Relaxed surfaces of CoIr3 (Pm-3m)

Miller indices refer to the conventional cell with roughly a = 3.8 Å. A slab's termination, or an adsorbate's site, needn't be the most stable one. Unless it was free, the lattice is the bulk crystal's, which may come from another functional.

A (111) slab (8 Co and 24 Ir atoms), relaxed in RPBE:
32
Lattice="5.405 0 0 0 9.3491 0 0 0 20.9353" pbc="T T F"
Ir 1.33 2.345 7.196
Ir 4.075 2.345 7.196
Ir 0 4.67 7.194
Ir 1.373 7.019 7.196
Ir 4.032 7.019 7.196
Ir 2.703 9.345 7.194
Co 0 0.022 7.272
Co 2.703 4.696 7.272
Ir 1.352 0.784 9.38
Ir 4.053 0.784 9.38
Co 0 3.122 9.351
Ir 2.703 3.123 9.369
Ir 1.35 5.459 9.38
Ir 4.055 5.459 9.38
Ir 0 7.798 9.369
Co 2.703 7.796 9.351
Ir 0 1.539 11.567
Co 2.703 1.54 11.584
Ir 1.35 3.878 11.555
Ir 4.055 3.878 11.555
Co 0 6.215 11.584
Ir 2.703 6.213 11.567
Ir 1.352 8.552 11.555
Ir 4.053 8.552 11.555
Ir 1.373 2.317 13.739
Ir 4.032 2.317 13.739
Co 2.703 4.64 13.663
Ir 0 4.666 13.741
Ir 1.33 6.992 13.739
Ir 4.075 6.992 13.739
Co 0 9.315 13.663
Ir 2.703 9.341 13.741

A (111) slab with H added as an adsorbate (16 Co, 1 H and 48 Ir atoms, net moment 0.5 μB), relaxed in RPBE with the first 32 atoms held:
65
Lattice="5.405 9.3491 0 -5.405 9.3491 0 0 0 20.9353" pbc="T T F"
Ir -1.33 2.345 5.946
Ir 1.33 2.345 5.946
Ir 0 4.67 5.944
Ir -4.032 7.019 5.946
Ir -1.373 7.019 5.946
Ir 1.373 7.019 5.946
Ir 4.032 7.019 5.946
Ir -2.703 9.345 5.944
Ir 2.703 9.345 5.944
Ir -1.33 11.694 5.946
Ir 1.33 11.694 5.946
Ir 0 14.02 5.944
Co 0 0.022 6.022
Co -2.703 4.696 6.022
Co 2.703 4.696 6.022
Co 0 9.371 6.022
Co 0 3.122 8.101
Ir -1.35 5.459 8.13
Ir 1.35 5.459 8.13
Co -2.703 7.796 8.101
Ir 0 7.798 8.119
Co 2.703 7.796 8.101
Ir -4.053 10.133 8.13
Ir -1.352 10.133 8.13
Ir 1.352 10.133 8.13
Ir 4.053 10.133 8.13
Ir -2.703 12.472 8.119
Co 0 12.471 8.101
Ir 2.703 12.472 8.119
Ir -1.35 14.808 8.13
Ir 1.35 14.808 8.13
Ir 0 17.147 8.119
Ir 0 1.538 10.313
Ir -1.345 3.874 10.316
Ir 1.345 3.874 10.316
Ir -2.698 6.206 10.318
Co 0 6.21 10.316
Ir 2.698 6.206 10.318
Ir -4.052 8.548 10.303
Ir -1.35 8.547 10.308
Ir 1.35 8.547 10.308
Ir 4.052 8.548 10.303
Co -2.707 10.889 10.341
Ir 0 10.887 10.316
Co 2.707 10.889 10.341
Ir -1.359 13.222 10.313
Ir 1.359 13.222 10.313
Co 0 15.559 10.335
Co 0 9.315 12.415
Co -2.7 13.984 12.42
Co 2.7 13.984 12.42
Co 0 18.656 12.413
Ir -1.33 6.996 12.48
Ir 1.33 6.996 12.48
Ir -2.702 9.336 12.489
Ir 2.702 9.336 12.489
Ir -4.036 11.639 12.487
Ir 4.036 11.639 12.487
Ir -1.371 11.661 12.492
Ir 1.371 11.661 12.492
Ir 0 14.012 12.489
Ir -1.327 16.336 12.487
Ir 1.327 16.336 12.487
Ir 0 4.691 12.587
H 0 4.526 14.177

A (111) slab with H added as an adsorbate (16 Co, 1 H and 48 Ir atoms, net moment 0.3 μB), relaxed in RPBE with the first 32 atoms held:
65
Lattice="5.405 9.3491 0 -5.405 9.3491 0 0 0 20.9353" pbc="T T F"
Ir -1.33 2.345 5.946
Ir 1.33 2.345 5.946
Ir 0 4.67 5.944
Ir -4.032 7.019 5.946
Ir -1.373 7.019 5.946
Ir 1.373 7.019 5.946
Ir 4.032 7.019 5.946
Ir -2.703 9.345 5.944
Ir 2.703 9.345 5.944
Ir -1.33 11.694 5.946
Ir 1.33 11.694 5.946
Ir 0 14.02 5.944
Co 0 0.022 6.022
Co -2.703 4.696 6.022
Co 2.703 4.696 6.022
Co 0 9.371 6.022
Co 0 3.122 8.101
Ir -1.35 5.459 8.13
Ir 1.35 5.459 8.13
Co -2.703 7.796 8.101
Ir 0 7.798 8.119
Co 2.703 7.796 8.101
Ir -4.053 10.133 8.13
Ir -1.352 10.133 8.13
Ir 1.352 10.133 8.13
Ir 4.053 10.133 8.13
Ir -2.703 12.472 8.119
Co 0 12.471 8.101
Ir 2.703 12.472 8.119
Ir -1.35 14.808 8.13
Ir 1.35 14.808 8.13
Ir 0 17.147 8.119
Ir 0.001 1.538 10.316
Ir -1.352 3.88 10.306
Ir 1.351 3.879 10.303
Ir -2.703 6.215 10.324
Co 0 6.214 10.328
Ir 2.703 6.213 10.314
Ir -4.052 8.552 10.315
Ir -1.353 8.552 10.315
Ir 1.351 8.553 10.305
Ir 4.055 8.553 10.305
Co -2.703 10.895 10.326
Ir -0.001 10.887 10.316
Co 2.703 10.889 10.333
Ir -1.351 13.228 10.303
Ir 1.352 13.229 10.306
Co 0 15.563 10.328
Co 0.012 9.32 12.416
Co -2.703 13.989 12.413
Co 2.703 13.977 12.416
Co -0.012 18.669 12.416
Ir 0.003 4.662 12.484
Ir -1.296 6.973 12.513
Ir 1.336 6.992 12.486
Ir 2.703 9.342 12.486
Ir -2.703 9.381 12.511
Ir -4.034 11.671 12.485
Ir -1.371 11.671 12.485
Ir 1.373 11.665 12.488
Ir 4.032 11.665 12.488
Ir -0.003 14.011 12.484
Ir -1.336 16.341 12.486
Ir 1.296 16.322 12.513
H -2.703 7.779 13.503

A (111) slab with H added as an adsorbate (16 Co, 1 H and 48 Ir atoms), relaxed in RPBE with the first 32 atoms held:
65
Lattice="5.405 9.3491 0 -5.405 9.3491 0 0 0 20.9353" pbc="T T F"
Ir -1.33 2.345 5.946
Ir 1.33 2.345 5.946
Ir 0 4.67 5.944
Ir -4.032 7.019 5.946
Ir -1.373 7.019 5.946
Ir 1.373 7.019 5.946
Ir 4.032 7.019 5.946
Ir -2.703 9.345 5.944
Ir 2.703 9.345 5.944
Ir -1.33 11.694 5.946
Ir 1.33 11.694 5.946
Ir 0 14.02 5.944
Co 0 0.022 6.022
Co -2.703 4.696 6.022
Co 2.703 4.696 6.022
Co 0 9.371 6.022
Co 0 3.122 8.101
Ir -1.35 5.459 8.13
Ir 1.35 5.459 8.13
Co -2.703 7.796 8.101
Ir 0 7.798 8.119
Co 2.703 7.796 8.101
Ir -4.053 10.133 8.13
Ir -1.352 10.133 8.13
Ir 1.352 10.133 8.13
Ir 4.053 10.133 8.13
Ir -2.703 12.472 8.119
Co 0 12.471 8.101
Ir 2.703 12.472 8.119
Ir -1.35 14.808 8.13
Ir 1.35 14.808 8.13
Ir 0 17.147 8.119
Ir 0.001 1.537 10.314
Ir -1.346 3.877 10.299
Ir 1.352 3.879 10.316
Ir -2.697 6.212 10.316
Co 0.007 6.207 10.35
Ir 2.702 6.211 10.324
Ir -4.05 8.551 10.304
Ir -1.347 8.55 10.306
Ir 1.356 8.551 10.3
Ir 4.055 8.551 10.304
Co -2.701 10.887 10.336
Ir 0.002 10.888 10.315
Co 2.703 10.888 10.336
Ir -1.351 13.228 10.312
Ir 1.353 13.226 10.304
Co 0.002 15.563 10.335
Co 0.004 9.313 12.415
Co -2.678 13.972 12.434
Co 2.706 13.988 12.414
Co 0 18.662 12.414
Ir -0.03 4.639 12.53
Ir -1.334 6.995 12.489
Ir 1.337 7.027 12.529
Ir -2.697 9.337 12.487
Ir 2.7 9.337 12.482
Ir -4.028 11.638 12.487
Ir -1.37 11.66 12.489
Ir 1.376 11.666 12.489
Ir 4.032 11.668 12.484
Ir 0.007 14.014 12.489
Ir -1.306 16.349 12.487
Ir 1.335 16.336 12.488
H 1.307 5.456 13.48

A (111) slab with S added as an adsorbate (16 Co, 48 Ir and 1 S atoms, net moment 0.1 μB), relaxed in RPBE with the first 32 atoms held:
65
Lattice="5.405 9.3491 0 -5.405 9.3491 0 0 0 20.9353" pbc="T T F"
Ir -1.33 2.345 5.946
Ir 1.33 2.345 5.946
Ir 0 4.67 5.944
Ir -4.032 7.019 5.946
Ir -1.373 7.019 5.946
Ir 1.373 7.019 5.946
Ir 4.032 7.019 5.946
Ir -2.703 9.345 5.944
Ir 2.703 9.345 5.944
Ir -1.33 11.694 5.946
Ir 1.33 11.694 5.946
Ir 0 14.02 5.944
Co 0 0.022 6.022
Co -2.703 4.696 6.022
Co 2.703 4.696 6.022
Co 0 9.371 6.022
Co 0 3.122 8.101
Ir -1.35 5.459 8.13
Ir 1.35 5.459 8.13
Co -2.703 7.796 8.101
Ir 0 7.798 8.119
Co 2.703 7.796 8.101
Ir -4.053 10.133 8.13
Ir -1.352 10.133 8.13
Ir 1.352 10.133 8.13
Ir 4.053 10.133 8.13
Ir -2.703 12.472 8.119
Co 0 12.471 8.101
Ir 2.703 12.472 8.119
Ir -1.35 14.808 8.13
Ir 1.35 14.808 8.13
Ir 0 17.147 8.119
Ir 0 1.551 10.328
Ir -1.343 3.876 10.32
Ir 1.343 3.876 10.32
Ir -2.699 6.211 10.316
Co 0 6.217 10.316
Ir 2.699 6.211 10.316
Ir -4.055 8.56 10.307
Ir -1.352 8.554 10.294
Ir 1.352 8.554 10.294
Ir 4.055 8.56 10.307
Co -2.702 10.887 10.314
Ir 0 10.891 10.303
Co 2.702 10.887 10.314
Ir -1.356 13.226 10.305
Ir 1.356 13.226 10.305
Co 0 15.562 10.33
Co 0 9.319 12.407
Co -2.664 14.015 12.412
Co 2.664 14.015 12.412
Co 0 18.623 12.415
Ir -1.33 7.008 12.475
Ir 1.33 7.008 12.475
Ir -2.69 9.337 12.474
Ir 2.69 9.337 12.474
Ir -1.359 11.662 12.475
Ir 1.359 11.662 12.475
Ir 0 14.021 12.486
Ir -1.328 16.34 12.485
Ir 1.328 16.34 12.485
Ir 0 4.729 12.576
Ir -3.988 11.633 12.583
Ir 3.988 11.633 12.583
S 0 3.102 14.19

A (111) slab with S added as an adsorbate (16 Co, 48 Ir and 1 S atoms, net moment 0.1 μB), relaxed in RPBE with the first 32 atoms held:
65
Lattice="5.405 9.3491 0 -5.405 9.3491 0 0 0 20.9353" pbc="T T F"
Ir -1.33 2.345 5.946
Ir 1.33 2.345 5.946
Ir 0 4.67 5.944
Ir -4.032 7.019 5.946
Ir -1.373 7.019 5.946
Ir 1.373 7.019 5.946
Ir 4.032 7.019 5.946
Ir -2.703 9.345 5.944
Ir 2.703 9.345 5.944
Ir -1.33 11.694 5.946
Ir 1.33 11.694 5.946
Ir 0 14.02 5.944
Co 0 0.022 6.022
Co -2.703 4.696 6.022
Co 2.703 4.696 6.022
Co 0 9.371 6.022
Co 0 3.122 8.101
Ir -1.35 5.459 8.13
Ir 1.35 5.459 8.13
Co -2.703 7.796 8.101
Ir 0 7.798 8.119
Co 2.703 7.796 8.101
Ir -4.053 10.133 8.13
Ir -1.352 10.133 8.13
Ir 1.352 10.133 8.13
Ir 4.053 10.133 8.13
Ir -2.703 12.472 8.119
Co 0 12.471 8.101
Ir 2.703 12.472 8.119
Ir -1.35 14.808 8.13
Ir 1.35 14.808 8.13
Ir 0 17.147 8.119
Ir 0.015 1.535 10.329
Ir -1.351 3.876 10.298
Ir 1.357 3.869 10.318
Ir -2.703 6.211 10.307
Co -0.003 6.214 10.337
Ir 2.703 6.205 10.313
Ir -4.049 8.56 10.318
Ir -1.356 8.56 10.318
Ir 1.347 8.556 10.301
Ir 4.058 8.556 10.301
Co -2.703 10.887 10.333
Ir -0.015 10.885 10.329
Co 2.703 10.892 10.335
Ir -1.357 13.219 10.318
Ir 1.351 13.225 10.298
Co 0.003 15.563 10.337
Co 2.703 4.679 12.41
Co 0.03 9.298 12.413
Co 5.375 9.298 12.413
Co 2.703 13.988 12.413
Ir -0.01 4.677 12.481
Ir -1.325 6.978 12.483
Ir 1.329 6.993 12.481
Ir 2.703 9.338 12.479
Ir 1.384 11.668 12.483
Ir 4.021 11.668 12.483
Ir 0.01 14.026 12.481
Ir -1.329 16.342 12.481
Ir 1.325 16.327 12.483
Ir 1.294 2.361 12.586
Ir -2.703 9.253 12.58
Ir -1.294 11.71 12.586
S -2.703 10.879 14.193
